Relaxed crystal structures

Li2S (Fm-3m), relaxed in HSE06:
{"group": "Fm-3m", "cell": {"a": 5.675}, "sites": [["Li", "8c", 0.25, 0.25, 0.25], ["S", "4a", 0, 0, 0]]}

Li2S (Pnma), relaxed in HSE06:
{"group": "Pnma", "cell": {"a": 6.257, "b": 3.789, "c": 7.202}, "sites": [["S", "4c", 0.2453, 0.25, 0.1096], ["Li", "4c", 0.3585, 0.25, 0.428], ["Li", "4c", 0.9794, 0.25, 0.6646]]}

Li2S (P-62m), relaxed in HSE06:
{"group": "P-62m", "cell": {"a": 6.276, "c": 3.716}, "sites": [["S", "1b", 0, 0, 0.5], ["S", "2c", "1/3", "2/3", 0], ["Li", "3f", 0.2569, 0, 0], ["Li", "3g", 0.5865, 0, 0.5]]}

Li2S (P63/mmc), relaxed in HSE06:
{"group": "P6_3/mmc", "cell": {"a": 4.007, "c": 6.008}, "sites": [["S", "2c", "1/3", "2/3", 0.25], ["Li", "2a", 0, 0, 0], ["Li", "2d", "1/3", "2/3", 0.75]]}

Li2S (P63mc), relaxed in HSE06:
{"group": "P6_3mc", "cell": {"a": 3.944, "c": 6.712}, "sites": [["S", "2b", "1/3", "2/3", 0.25], ["Li", "2a", 0, 0, 0.8674], ["Li", "2b", "1/3", "2/3", 0.6223]]}

Li2S (P4/nmm), relaxed in HSE06:
{"group": "P4/nmm", "origin": 2, "cell": {"a": 3.769, "c": 6.122}, "sites": [["Li", "2a", 0.75, 0.25, 0], ["S", "2c", 0.25, 0.25, 0.2409], ["Li", "2c", 0.25, 0.25, 0.6326]]}
